Relaxed point defects in Rb2PAs2 (Fmmm)

Each is one defect in a periodic cell, named by the atoms that it adds and removes. Nearby atoms may have rearranged, and its site needn't be the most stable one. Unless it was free, the lattice is the bulk crystal's, which may come from another functional.

One interstitial P atom (As20P11Rb20, charge +1), loosely relaxed in r2SCAN+rVV10:
51
Lattice="-8.9144 4.9831 7.5368 -8.9144 4.9831 -7.5368 -4.4572 -9.9662 7.5368" pbc="T T T"
Rb -11.297 2.484 -3.798
Rb -6.802 2.468 -3.818
P -8.947 4.955 -2.426
As -11.336 -0.105 -1.256
As -6.295 -0.102 -1.27
As -10.912 5.057 -1.283
Rb -8.967 2.316 -0.211
Rb -13.38 2.615 -0.105
Rb -13.245 -2.709 0.018
Rb -13.401 7.217 -0.047
Rb -8.878 -2.339 0.063
As -2.389 0.011 1.083
As -11.32 0.054 1.136
As -6.394 0.356 1.136
As -10.911 4.87 1.112
As -10.926 -4.971 1.188
As -15.269 -0.001 1.186
As -15.889 4.909 1.241
P -4.307 0.708 2.154
P -8.942 4.928 2.248
P -8.976 -5.261 2.301
P -13.28 -0.06 2.287
P -17.853 4.931 2.398
P -5.494 -0.952 2.792
Rb -11.227 -2.472 3.745
Rb -15.584 2.402 3.737
Rb -11.053 2.388 3.7
Rb -15.447 -2.335 3.812
Rb -6.748 2.472 3.862
Rb -7.4 -2.997 4.192
P -4.399 -5.031 5.162
P -8.952 -0.049 5.25
P -17.81 0.096 5.228
P -13.233 4.953 5.174
As -11.324 4.989 6.241
As -11.442 -4.912 6.266
As -19.789 -0.089 6.329
As -6.307 -5.252 6.356
As -15.869 -0.065 6.396
As -6.97 -0.115 6.374
As -10.917 -0.017 6.39
Rb -8.904 -7.085 7.228
Rb -13.38 -2.332 7.559
Rb -13.374 2.235 7.627
Rb -8.874 2.59 7.572
Rb -8.961 -2.715 7.672
As -11.427 -5.136 8.664
As -15.891 0.021 8.788
As -10.905 -0.02 8.792
Rb -15.46 -2.53 11.156
Rb -11.149 -2.599 11.274

One interstitial P atom (As20P11Rb20, charge -1), relaxed in r2SCAN+rVV10:
51
Lattice="-8.9144 4.9831 7.5368 -8.9144 4.9831 -7.5368 -4.4572 -9.9662 7.5368" pbc="T T T"
Rb -11.185 2.493 -3.756
Rb -6.65 2.505 -3.774
P -8.913 4.473 -2.106
As -11.392 0.027 -1.154
As -6.507 0.026 -1.194
As -10.906 5.095 -1.096
Rb -8.887 -2.31 -0.018
Rb -13.345 2.697 0.011
Rb -13.345 7.324 0.018
Rb -13.375 -2.721 0.148
Rb -8.925 2.255 0.237
As -10.833 -4.959 1.147
As -2.519 0.007 1.146
As -15.36 -0.014 1.229
As -11.41 -0.039 1.245
As -6.462 -0.021 1.219
As -15.84 5 1.227
As -10.909 4.935 1.314
P -8.869 -4.95 2.305
P -4.477 0.009 2.314
P -17.823 4.911 2.34
P -13.388 0.108 2.355
P -13.369 -4.933 3.434
Rb -15.625 -2.501 3.773
Rb -11.101 -2.497 3.792
Rb -6.677 -2.484 3.787
Rb -15.6 2.506 3.782
Rb -11.156 2.491 3.829
Rb -6.641 2.481 3.824
P -17.727 0.016 5.166
P -8.903 0.078 5.249
P -13.47 4.98 5.171
P -4.452 -5.069 5.258
As -19.71 0.015 6.281
As -15.769 0.006 6.33
As -11.485 5.019 6.28
As -11.381 -4.871 6.442
As -6.433 -4.949 6.368
As -10.884 0.011 6.368
As -6.923 0.005 6.367
Rb -8.963 -7.282 7.538
Rb -13.379 2.337 7.521
Rb -8.903 -2.663 7.551
Rb -13.363 -2.311 7.564
Rb -8.906 2.747 7.704
As -15.796 0.02 8.741
As -10.89 0.016 8.764
As -11.381 -5.039 8.851
P -13.374 -4.922 9.935
Rb -15.636 -2.456 11.336
Rb -11.129 -2.474 11.343

One interstitial P atom (As20P11Rb20, charge -3), relaxed in r2SCAN+rVV10:
51
Lattice="-8.9144 4.9831 7.5368 -8.9144 4.9831 -7.5368 -4.4572 -9.9662 7.5368" pbc="T T T"
Rb -11.12 2.43 -3.781
Rb -6.67 2.404 -3.8
As -6.391 0.219 -1.288
As -11.387 -0.005 -1.24
As -10.828 4.921 -1.206
Rb -13.344 2.717 -0.183
Rb -13.387 7.132 -0.23
Rb -13.453 -2.797 0.042
Rb -8.849 -2.311 -0.046
Rb -8.785 2.225 0.013
As -15.333 -0.085 1.148
As -10.915 -5.129 1.158
As -6.436 -0.252 1.17
As -2.485 -0.282 1.187
As -11.379 -0.126 1.164
As -15.944 4.945 1.234
As -10.795 4.902 1.219
P -4.457 0.619 2.147
P -8.934 -5.006 2.277
P -13.357 0.163 2.256
P -17.919 4.9 2.365
Rb -15.569 -2.559 3.719
Rb -11.15 -2.53 3.724
Rb -6.703 -2.546 3.71
Rb -6.732 2.412 3.72
Rb -15.606 2.501 3.786
Rb -11.1 2.476 3.799
P -4.469 -0.101 4.149
P -4.448 -5.279 5.187
P -13.308 -5.001 5.179
P -17.838 -0.093 5.192
P -8.98 -0.096 5.192
P -13.354 4.472 5.19
As -11.338 -4.967 6.296
As -6.406 -4.903 6.275
As -10.948 -0.097 6.327
As -19.821 0.029 6.301
As -15.859 -0.002 6.317
As -7.007 -0.042 6.345
As -11.404 5.177 6.27
Rb -8.89 -7.229 7.334
Rb -8.902 -2.707 7.548
Rb -13.373 -2.391 7.529
Rb -9.028 2.62 7.491
Rb -13.383 2.23 7.582
As -11.322 -5 8.719
As -15.876 -0.238 8.707
As -10.963 -0.123 8.746
P -13.279 -5.028 9.889
Rb -15.671 -2.633 11.292
Rb -11.137 -2.564 11.292

One interstitial P atom (As20P11Rb20, charge -2, atomic moments summing to 0.5 μB), loosely relaxed in r2SCAN+rVV10:
51
Lattice="-8.9144 4.9831 7.5368 -8.9144 4.9831 -7.5368 -4.4572 -9.9662 7.5368" pbc="T T T"
Rb -11.113 2.423 -3.776
Rb -6.69 2.416 -3.809
P -8.862 4.924 -2.353
As -6.437 0.118 -1.288
As -11.379 -0.022 -1.233
As -10.818 4.917 -1.173
Rb -13.359 2.681 -0.177
Rb -13.385 7.16 -0.205
Rb -13.419 -2.764 0.047
Rb -8.882 -2.351 -0.023
Rb -8.838 2.245 0.015
As -10.891 -5.118 1.164
As -6.433 -0.232 1.151
As -2.477 -0.239 1.16
As -15.331 -0.079 1.153
As -11.406 -0.105 1.167
As -15.948 4.926 1.244
As -10.784 4.893 1.241
P -4.456 0.575 2.139
P -8.923 -5.023 2.302
P -13.371 0.121 2.289
P -17.919 4.909 2.376
Rb -6.713 -2.572 3.716
Rb -15.553 -2.524 3.737
Rb -11.156 -2.546 3.722
Rb -6.738 2.434 3.75
Rb -15.609 2.479 3.767
Rb -11.1 2.455 3.774
P -4.465 -0.091 4.135
P -4.439 -5.227 5.194
P -17.833 -0.065 5.178
P -8.978 -0.09 5.188
P -13.361 4.672 5.157
As -11.347 -4.992 6.294
As -6.409 -4.95 6.287
As -10.949 -0.082 6.316
As -19.807 0.011 6.307
As -15.86 -0.001 6.31
As -11.372 5.087 6.257
As -7.021 -0.054 6.366
Rb -8.894 -7.281 7.289
Rb -8.919 -2.708 7.543
Rb -13.369 -2.396 7.525
Rb -13.378 2.272 7.532
Rb -8.978 2.602 7.496
As -11.345 -5.033 8.712
As -15.874 -0.178 8.701
As -10.951 -0.088 8.733
P -13.277 -5.02 9.918
Rb -15.634 -2.596 11.27
Rb -11.129 -2.559 11.288

Rb in place of one As atom (As19P10Rb21, charge +2, atomic moments summing to 0.9 μB), relaxed in r2SCAN+rVV10:
50
Lattice="-8.9144 4.9831 7.5368 -8.9144 4.9831 -7.5368 -4.4572 -9.9662 7.5368" pbc="T T T"
Rb -6.788 2.419 -3.784
Rb -11.226 2.456 -3.776
As -11.487 0.035 -1.243
As -6.404 0.026 -1.167
As -10.536 4.93 -1.227
Rb -13.435 -2.662 -0.007
Rb -8.983 -2.295 -0.01
Rb -8.967 2.052 0.042
Rb -13.374 2.729 -0.047
Rb -13.408 7.28 -0.012
As -11.491 0.011 1.148
As -10.991 -4.995 1.194
As -15.401 -0.055 1.229
As -6.409 -0.015 1.228
As -2.454 -0.033 1.237
As -15.872 4.997 1.238
As -10.852 5.05 1.158
P -8.801 4.814 2.106
P -8.993 -4.981 2.27
P -13.431 0.178 2.312
P -4.436 -0.065 2.362
P -17.854 5.149 2.369
Rb -11.496 -2.293 3.619
Rb -6.586 -2.495 3.709
Rb -15.714 -2.497 3.811
Rb -6.761 2.42 3.789
Rb -11.153 2.482 3.778
Rb -15.592 2.551 3.836
P -4.54 -5.084 5.18
P -17.941 -0.017 5.197
P -13.35 5.089 5.241
P -8.939 -0.388 5.269
Rb -9.568 -4.466 5.355
P -12.748 -4.995 5.965
As -19.909 -0.014 6.334
As -15.953 0.027 6.297
As -6.462 -4.915 6.371
As -10.899 -0.12 6.385
As -6.982 -0.041 6.371
As -11.383 4.96 6.37
Rb -13.384 2.301 7.508
Rb -8.964 2.616 7.466
Rb -13.477 -2.095 7.626
Rb -8.885 -7.386 7.72
As -11.665 -4.951 8.021
Rb -8.854 -2.588 8.023
As -15.941 0.016 8.695
As -10.913 -0.038 8.79
Rb -11.232 -2.56 11.296
Rb -15.593 -2.534 11.282

Rb in place of one As atom (As19P10Rb21, charge +4), relaxed in r2SCAN+rVV10:
50
Lattice="-8.9144 4.9831 7.5368 -8.9144 4.9831 -7.5368 -4.4572 -9.9662 7.5368" pbc="T T T"
Rb -6.973 2.299 -3.937
Rb -11.248 2.382 -3.817
As -11.471 0.046 -1.169
As -10.544 4.926 -1.189
As -6.371 0.221 -1.132
Rb -13.416 -2.655 0.029
Rb -8.963 -2.253 -0.023
Rb -13.436 2.744 -0.042
Rb -13.47 7.275 -0.019
Rb -8.964 1.982 0.173
As -10.994 -4.995 1.17
As -15.398 0.098 1.241
As -11.495 0.106 1.212
As -15.913 4.951 1.156
As -10.84 4.958 1.165
As -2.448 -0.077 1.276
As -6.382 -0.001 1.271
P -9.005 -4.99 2.242
P -17.887 4.955 2.289
P -4.418 -0.109 2.397
P -13.448 0.099 2.369
Rb -11.27 -2.346 3.597
Rb -6.665 -2.508 3.714
Rb -15.63 -2.463 3.801
Rb -6.743 2.454 3.795
Rb -11.254 2.491 3.881
Rb -15.611 2.604 3.854
P -4.507 -4.959 5.221
P -8.966 -0.125 5.185
P -17.938 -0.021 5.185
Rb -9.552 -5.371 5.349
P -13.325 5.297 5.294
P -12.798 -4.985 6.016
As -10.929 -0.11 6.316
As -19.905 -0.003 6.312
As -15.961 0.01 6.288
As -6.999 -0.045 6.304
As -6.453 -4.947 6.395
As -11.369 5.038 6.397
Rb -13.415 2.318 7.47
Rb -8.973 2.645 7.466
Rb -13.481 -1.985 7.61
Rb -8.904 -2.633 7.691
Rb -8.762 -7.362 7.982
As -11.7 -4.968 8.008
As -15.946 0.019 8.687
As -10.942 -0.029 8.711
P -13.254 -4.988 9.63
Rb -15.462 -2.483 11.294
Rb -11.138 -2.464 11.346

Rb in place of one As atom (As19P10Rb21, charge +3, atomic moments summing to 0.5 μB), loosely relaxed in r2SCAN+rVV10:
50
Lattice="-8.9144 4.9831 7.5368 -8.9144 4.9831 -7.5368 -4.4572 -9.9662 7.5368" pbc="T T T"
Rb -6.74 2.431 -3.784
Rb -11.229 2.479 -3.791
As -6.401 0.028 -1.192
As -11.51 0.076 -1.244
As -10.492 4.971 -1.244
Rb -13.438 -2.672 -0.058
Rb -8.989 -2.295 0.024
Rb -8.977 1.984 0.02
Rb -13.411 2.732 -0.033
Rb -13.428 7.261 -0.013
As -11.518 0.036 1.144
As -11.021 -4.964 1.194
As -15.422 -0.076 1.199
As -6.388 0.022 1.208
As -2.452 -0.04 1.212
As -10.752 4.93 1.171
As -15.886 5.013 1.254
P -9.03 -5.067 2.275
P -4.424 -0.007 2.342
P -13.469 0.182 2.293
P -17.848 5.168 2.404
Rb -11.626 -2.298 3.563
Rb -6.537 -2.463 3.687
Rb -15.782 -2.447 3.777
Rb -6.734 2.39 3.818
Rb -11.211 2.358 3.86
Rb -15.596 2.53 3.86
P -4.55 -5.057 5.159
P -17.942 0.03 5.197
P -13.342 5.007 5.227
Rb -9.516 -4.143 5.312
P -8.946 -0.441 5.293
P -12.699 -5 5.972
As -6.475 -4.92 6.345
As -19.904 -0.048 6.333
As -15.972 -0.015 6.325
As -11.372 4.928 6.339
As -10.901 -0.239 6.41
As -6.989 -0.088 6.386
Rb -13.393 2.282 7.536
Rb -8.975 2.598 7.463
Rb -8.842 -7.387 7.61
Rb -13.498 -2.049 7.668
As -11.643 -5.019 7.972
Rb -8.833 -2.611 8.147
As -15.967 0.029 8.727
As -10.897 -0.051 8.815
P -13.155 -5.039 9.592
Rb -15.645 -2.518 11.295
Rb -11.167 -2.469 11.391

Rb in place of one As atom (As19P10Rb21, charge +1, atomic moments summing to 0.5 μB), loosely relaxed in r2SCAN+rVV10:
50
Lattice="-8.9144 4.9831 7.5368 -8.9144 4.9831 -7.5368 -4.4572 -9.9662 7.5368" pbc="T T T"
Rb -6.811 2.443 -3.76
Rb -11.211 2.469 -3.756
As -11.487 -0.007 -1.267
As -6.401 -0.004 -1.173
As -10.548 4.885 -1.221
Rb -13.447 -2.673 -0.004
Rb -9.002 -2.286 -0.044
Rb -8.957 2.056 -0.033
Rb -13.293 2.771 -0.021
Rb -13.354 7.273 0.014
As -11.486 -0.025 1.127
As -10.978 -4.996 1.204
As -15.39 -0.068 1.246
As -6.419 -0.04 1.221
As -2.461 -0.029 1.23
As -10.798 5.281 1.208
As -15.864 4.999 1.253
P -8.816 4.486 2.099
P -8.979 -4.933 2.282
P -13.41 0.178 2.315
P -4.446 -0.098 2.351
P -17.854 5.171 2.372
Rb -6.59 -2.494 3.725
Rb -11.5 -2.293 3.659
Rb -11.103 2.552 3.685
Rb -15.713 -2.555 3.847
Rb -6.768 2.409 3.77
Rb -15.586 2.549 3.821
P -4.56 -5.108 5.197
P -17.953 -0.019 5.197
P -13.353 5.104 5.234
P -8.915 -0.398 5.291
Rb -9.612 -4.5 5.402
P -12.766 -5.002 6.009
As -19.917 -0.018 6.341
As -15.963 0.056 6.288
As -6.477 -4.885 6.389
As -10.878 -0.056 6.378
As -6.956 -0.034 6.385
As -11.385 4.966 6.36
Rb -13.476 -2.066 7.545
Rb -13.365 2.3 7.484
Rb -8.951 2.626 7.455
Rb -8.929 -7.374 7.745
Rb -8.861 -2.588 8.042
As -11.657 -4.83 8.093
As -15.937 0.058 8.687
As -10.909 -0.028 8.789
Rb -11.378 -2.697 11.186
Rb -15.61 -2.518 11.28

Rb in place of one P atom (As20P9Rb21, charge +2, atomic moments summing to 0.9 μB), loosely relaxed in r2SCAN+rVV10:
50
Lattice="-8.9144 4.9831 7.5368 -8.9144 4.9831 -7.5368 -4.4572 -9.9662 7.5368" pbc="T T T"
Rb -8.908 4.865 -4.095
Rb -11.533 2.291 -3.793
Rb -6.269 2.287 -3.781
As -10.682 4.988 -1.273
As -11.446 -0.055 -1.155
As -6.38 -0.021 -1.15
Rb -8.93 2.154 -0.073
Rb -13.381 -2.651 0.025
Rb -13.386 2.685 0.017
Rb -13.366 7.287 -0.013
Rb -8.933 -2.29 0.065
As -10.832 4.988 1.047
As -6.449 0.001 1.238
As -11.435 0.074 1.239
As -15.841 4.943 1.249
As -10.841 -4.987 1.271
As -15.359 0.049 1.257
As -2.526 -0.008 1.287
P -8.87 -5.008 2.406
P -13.391 -0.109 2.394
P -4.504 0.049 2.408
P -17.808 5.136 2.385
Rb -10.809 -2.303 3.747
Rb -6.697 -2.497 3.827
Rb -15.955 -2.302 3.766
Rb -15.603 2.504 3.818
Rb -11.189 2.496 3.814
Rb -6.754 2.525 3.812
P -4.518 -4.998 5.27
P -8.861 -0.002 5.258
P -17.89 0.073 5.289
P -13.303 4.894 5.298
As -11.601 -4.987 6.267
As -6.476 -5.021 6.405
As -19.85 0.008 6.419
As -15.897 0.043 6.378
As -6.905 0.045 6.396
As -10.84 0.066 6.379
As -11.349 5.003 6.434
Rb -8.924 -7.283 7.548
Rb -13.356 -2.157 7.458
Rb -8.905 2.661 7.531
Rb -8.905 -2.675 7.56
Rb -13.359 2.292 7.599
As -11.453 -4.975 8.588
As -10.852 -0.065 8.774
As -15.844 -0.022 8.766
P -13.372 -4.979 9.741
Rb -15.522 -2.516 11.357
Rb -11.093 -2.488 11.351

Rb in place of one P atom (As20P9Rb21, charge +1, atomic moments summing to 0.5 μB), loosely relaxed in r2SCAN+rVV10:
50
Lattice="-8.9144 4.9831 7.5368 -8.9144 4.9831 -7.5368 -4.4572 -9.9662 7.5368" pbc="T T T"
Rb -8.908 4.869 -3.89
Rb -11.547 2.281 -3.789
Rb -6.217 2.295 -3.782
As -11.132 4.965 -1.323
As -11.405 -0.067 -1.16
As -6.369 -0.019 -1.153
Rb -8.917 2.347 -0.279
Rb -13.423 7.321 0.031
Rb -13.371 -2.65 0.077
Rb -8.918 -2.283 0.074
Rb -13.435 2.658 0.052
As -10.923 5.049 0.996
As -6.474 0.021 1.23
As -11.408 0.086 1.232
As -10.847 -4.95 1.319
As -15.325 0.016 1.27
As -2.519 -0.035 1.333
As -15.867 4.962 1.267
P -8.92 4.886 2.05
P -8.847 -4.996 2.414
P -13.356 -0.099 2.416
P -4.529 0.02 2.408
P -17.849 5.116 2.387
Rb -16.023 -2.319 3.782
Rb -10.781 -2.303 3.764
Rb -15.602 2.5 3.815
Rb -11.134 2.55 3.768
Rb -6.793 2.57 3.784
Rb -6.694 -2.493 3.866
P -4.49 -5.046 5.292
P -8.884 0.039 5.267
P -17.912 0.099 5.316
P -13.279 4.884 5.318
As -11.153 -5.008 6.219
As -6.46 -5.044 6.409
As -15.905 0.042 6.38
As -10.866 0.088 6.379
As -6.93 0.09 6.407
As -19.868 0.023 6.459
As -11.334 4.979 6.473
Rb -13.366 -2.303 7.308
Rb -8.863 -7.316 7.592
Rb -8.859 -2.649 7.58
Rb -13.37 2.292 7.608
Rb -8.914 2.662 7.592
As -11.371 -4.922 8.538
As -10.897 -0.09 8.77
As -15.822 -0.021 8.766
Rb -15.472 -2.574 11.327
Rb -11.149 -2.545 11.312

Rb in place of one P atom (As20P9Rb21, charge +3, atomic moments summing to 0.5 μB), relaxed in r2SCAN+rVV10:
50
Lattice="-8.9144 4.9831 7.5368 -8.9144 4.9831 -7.5368 -4.4572 -9.9662 7.5368" pbc="T T T"
Rb -6.568 2.344 -3.701
Rb -11.239 2.352 -3.748
As -10.134 4.948 -1.349
As -6.4 -0.093 -1.127
As -11.446 -0.048 -1.124
Rb -13.422 -2.696 -0.214
Rb -8.927 -2.292 0.076
Rb -8.952 1.948 0.128
Rb -13.395 2.605 0.141
Rb -13.396 7.281 0.091
As -10.756 4.983 0.963
As -15.395 -0.061 1.231
As -2.478 0.009 1.248
As -10.882 -4.966 1.34
As -11.484 -0.111 1.278
As -6.396 0.046 1.269
As -15.79 4.953 1.314
P -8.901 -5.123 2.441
P -13.453 -0.27 2.402
P -4.437 -0.058 2.399
P -17.777 4.906 2.41
Rb -13.381 -3.791 3.209
Rb -6.54 -2.476 3.842
Rb -10.372 -2.277 3.774
Rb -16.343 -2.24 3.759
Rb -15.589 2.422 3.856
Rb -11.265 2.375 3.864
Rb -6.802 2.511 3.87
P -4.491 -4.925 5.269
P -8.781 0.13 5.328
P -13.346 4.947 5.28
P -17.938 0.156 5.356
As -12.165 -5.034 6.187
As -6.475 -5.008 6.37
As -15.938 -0.032 6.421
As -10.778 -0.028 6.406
As -11.374 4.888 6.387
As -19.879 -0.057 6.484
As -6.828 -0.029 6.456
Rb -8.898 -7.323 7.489
Rb -8.843 -2.688 7.615
Rb -13.36 -1.986 7.576
Rb -13.346 2.244 7.615
Rb -8.881 2.647 7.667
As -11.527 -5.003 8.489
As -15.877 0.044 8.816
As -10.82 -0.041 8.804
P -13.365 -4.975 9.726
Rb -15.602 -2.512 11.346
Rb -11.1 -2.473 11.381

As in place of one Rb atom (As21P10Rb19, charge +2), loosely relaxed in r2SCAN+rVV10:
50
Lattice="-8.9144 4.9831 7.5368 -8.9144 4.9831 -7.5368 -4.4572 -9.9662 7.5368" pbc="T T T"
Rb -11.144 2.5 -3.812
Rb -6.682 2.463 -3.753
P -8.931 4.921 -2.325
As -11.547 -0.416 -1.24
As -6.395 0.06 -1.209
As -10.919 4.955 -1.208
As -12.16 -2.657 -0.009
Rb -8.716 -2.205 -0.007
Rb -8.949 2.225 -0.011
Rb -13.389 2.783 -0.009
Rb -13.425 7.222 -0.007
As -10.954 -4.791 1.231
As -11.544 -0.414 1.215
As -6.402 0.048 1.197
As -2.437 0.03 1.189
As -15.386 0.092 1.161
As -10.92 4.942 1.192
As -15.901 5.005 1.192
P -8.959 -4.851 2.292
P -13.468 -0.012 2.322
P -4.416 0.003 2.312
P -8.931 4.926 2.306
P -17.88 4.993 2.32
Rb -15.529 -2.568 3.674
Rb -6.703 -2.375 3.731
Rb -6.684 2.463 3.739
Rb -11.142 2.498 3.803
Rb -15.609 2.607 3.794
Rb -11.223 -2.53 3.909
P -4.561 -4.995 5.199
P -8.967 0.015 5.209
P -17.871 0.133 5.238
P -13.324 4.971 5.213
As -11.415 -5.043 6.34
As -15.908 -0.05 6.346
As -10.941 0.02 6.34
As -6.985 0.023 6.333
As -19.87 0.192 6.292
As -11.349 5.025 6.342
As -6.481 -4.891 6.357
Rb -8.889 -7.304 7.53
Rb -8.997 -2.64 7.532
Rb -13.378 -2.357 7.534
Rb -13.35 2.362 7.533
Rb -8.96 2.731 7.534
As -11.414 -5.057 8.717
As -15.914 -0.051 8.714
As -10.941 0.019 8.728
Rb -11.217 -2.542 11.145
Rb -15.526 -2.569 11.386

As in place of one Rb atom (As21P10Rb19, charge -2, atomic moments summing to 0.9 μB), relaxed in r2SCAN+rVV10:
50
Lattice="-8.9144 4.9831 7.5368 -8.9144 4.9831 -7.5368 -4.4572 -9.9662 7.5368" pbc="T T T"
Rb -6.602 2.522 -3.753
Rb -11.189 2.402 -3.702
As -10.846 5.04 -1.328
As -11.353 -0.066 -1.165
As -6.416 0.08 -1.242
Rb -8.951 -2.291 -0.054
Rb -8.898 2.318 -0.091
Rb -13.338 7.307 -0.071
Rb -13.376 2.731 0.005
As -10.884 4.941 1.069
As -10.862 -4.995 1.15
As -6.544 -0.009 1.217
As -15.316 0.128 1.181
As -11.375 0.228 1.237
As -15.867 5.021 1.223
As -2.617 -0.051 1.501
P -8.876 -4.949 2.26
P -13.347 0.054 2.387
P -17.843 5.017 2.356
P -4.671 -0.147 2.508
Rb -15.431 -2.401 3.618
Rb -11.22 -2.436 3.573
Rb -6.761 -2.622 3.849
Rb -15.599 2.523 3.771
Rb -6.747 2.497 3.768
Rb -11.136 2.609 3.815
P -13.292 -4.988 5.134
P -17.799 -0.081 5.181
P -8.931 -0.01 5.215
P -13.278 5.08 5.236
P -4.459 -4.748 5.298
As -11.336 -4.922 6.305
As -19.782 0.03 6.299
As -15.798 0.039 6.27
As -10.9 0.05 6.349
As -6.955 0.043 6.352
As -5.08 -8.094 6.486
As -6.121 -5.824 6.481
As -11.285 5.131 6.576
Rb -13.351 -2.298 7.468
Rb -13.376 2.379 7.532
Rb -8.892 -2.674 7.579
Rb -8.936 2.767 7.626
Rb -8.925 -7.329 7.721
As -11.39 -4.99 8.713
As -15.798 0.005 8.677
As -10.897 -0.029 8.754
P -13.397 -4.955 9.776
Rb -15.705 -2.543 11.112
Rb -11.484 -2.472 11.459

As in place of one Rb atom (As21P10Rb19, charge +1, atomic moments summing to 0.5 μB), loosely relaxed in r2SCAN+rVV10:
50
Lattice="-8.9144 4.9831 7.5368 -8.9144 4.9831 -7.5368 -4.4572 -9.9662 7.5368" pbc="T T T"
Rb -11.16 2.48 -3.797
Rb -6.674 2.485 -3.765
P -8.937 4.917 -2.332
As -11.575 -0.382 -1.255
As -6.412 0.059 -1.212
As -10.921 4.943 -1.214
As -12.111 -2.64 -0.005
Rb -8.716 -2.225 -0.006
Rb -8.971 2.222 -0.01
Rb -13.403 2.716 -0.015
Rb -13.4 7.289 -0.009
As -10.969 -4.843 1.234
As -11.56 -0.375 1.235
As -6.405 0.048 1.196
As -2.463 0.006 1.188
As -15.399 0.082 1.181
As -10.919 4.926 1.19
As -15.896 5.026 1.191
P -8.968 -4.899 2.286
P -4.431 -0.006 2.328
P -8.941 4.926 2.319
P -17.865 5.002 2.332
P -13.455 0.054 2.352
Rb -15.505 -2.539 3.659
Rb -6.715 -2.41 3.743
Rb -11.158 2.48 3.787
Rb -6.673 2.489 3.751
Rb -15.621 2.568 3.783
Rb -11.223 -2.528 3.876
P -4.545 -4.927 5.149
P -8.954 0.023 5.209
P -17.881 0.084 5.245
P -13.341 4.957 5.214
As -11.422 -5.038 6.335
As -6.477 -4.908 6.339
As -15.881 -0.013 6.333
As -10.931 0.021 6.334
As -6.973 0.049 6.33
As -19.884 0.147 6.294
As -11.366 4.999 6.342
Rb -8.873 -7.301 7.531
Rb -8.961 -2.644 7.53
Rb -13.403 -2.359 7.532
Rb -13.378 2.341 7.536
Rb -8.929 2.747 7.533
As -11.429 -5.056 8.719
As -15.884 -0.018 8.734
As -10.919 0.018 8.726
Rb -11.22 -2.535 11.178
Rb -15.504 -2.549 11.401

As in place of one Rb atom (As21P10Rb19, charge -1, atomic moments summing to 0.5 μB), loosely relaxed in r2SCAN+rVV10:
50
Lattice="-8.9144 4.9831 7.5368 -8.9144 4.9831 -7.5368 -4.4572 -9.9662 7.5368" pbc="T T T"
Rb -6.596 2.546 -3.777
Rb -11.191 2.411 -3.696
As -10.855 5.049 -1.319
As -11.367 -0.084 -1.168
As -6.338 0.019 -1.215
Rb -8.985 -2.309 -0.057
Rb -8.929 2.312 -0.101
Rb -13.334 7.328 -0.068
Rb -13.382 2.704 -0.007
As -10.898 4.931 1.072
As -10.87 -4.97 1.154
As -6.51 -0.07 1.166
As -15.297 0.121 1.181
As -11.384 0.202 1.232
As -15.863 5.02 1.225
As -2.633 0.067 1.481
P -8.955 4.998 2.243
P -8.885 -4.959 2.265
P -4.678 -0.12 2.449
P -13.342 0.075 2.402
P -17.841 5.018 2.352
Rb -11.231 -2.442 3.595
Rb -15.395 -2.36 3.676
Rb -15.628 2.519 3.75
Rb -6.746 2.509 3.789
Rb -11.138 2.59 3.794
Rb -6.788 -2.655 3.887
P -13.31 -5.009 5.135
P -17.809 -0.053 5.165
P -8.916 -0.005 5.209
P -4.474 -4.798 5.291
P -13.21 5.235 5.277
As -11.358 -4.923 6.303
As -19.783 0.024 6.305
As -10.882 0.043 6.348
As -15.813 0.06 6.267
As -6.955 0.017 6.364
As -5.156 -8.135 6.53
As -6.148 -5.82 6.486
As -11.271 5.031 6.576
Rb -13.36 -2.301 7.474
Rb -13.34 2.334 7.521
Rb -8.899 -2.681 7.582
Rb -8.898 2.748 7.64
Rb -8.918 -7.274 7.714
As -11.415 -5.017 8.705
As -15.816 0.052 8.67
As -10.896 -0.015 8.75
Rb -15.626 -2.48 11.089
Rb -11.466 -2.495 11.439

P in place of one Rb atom (As20P11Rb19, charge +2), loosely relaxed in r2SCAN+rVV10:
50
Lattice="-8.9144 4.9831 7.5368 -8.9144 4.9831 -7.5368 -4.4572 -9.9662 7.5368" pbc="T T T"
Rb -11.152 2.49 -3.802
Rb -6.677 2.478 -3.761
P -8.936 4.917 -2.322
As -11.545 -0.503 -1.235
As -6.4 0.075 -1.208
As -10.925 4.958 -1.208
P -12.058 -2.619 -0.015
Rb -8.695 -2.193 -0.01
Rb -8.959 2.217 -0.009
Rb -13.381 2.762 -0.01
Rb -13.44 7.235 -0.01
As -10.987 -4.709 1.232
As -11.53 -0.503 1.21
As -2.448 0.014 1.192
As -15.362 0.07 1.161
As -6.409 0.052 1.202
As -10.928 4.945 1.192
As -15.892 5.007 1.194
P -8.984 -4.82 2.272
P -13.443 -0.048 2.319
P -4.425 0.006 2.321
P -8.937 4.924 2.304
P -17.873 5.004 2.318
Rb -15.521 -2.579 3.67
Rb -6.703 -2.383 3.735
Rb -6.681 2.479 3.748
Rb -11.149 2.491 3.798
Rb -15.608 2.605 3.794
Rb -11.228 -2.523 3.943
P -4.544 -5.027 5.193
P -8.962 0.021 5.205
P -17.897 0.169 5.247
P -13.334 4.963 5.209
As -11.418 -5.046 6.34
As -15.931 -0.055 6.345
As -10.932 0.032 6.342
As -6.983 0.026 6.333
As -19.896 0.284 6.296
As -11.364 5.018 6.349
As -6.458 -4.913 6.359
Rb -8.89 -7.314 7.535
Rb -8.986 -2.641 7.532
Rb -13.385 -2.356 7.533
Rb -13.365 2.363 7.535
Rb -8.946 2.749 7.532
As -11.42 -5.063 8.715
As -15.933 -0.06 8.713
As -10.934 0.031 8.726
Rb -11.221 -2.534 11.109
Rb -15.525 -2.583 11.39
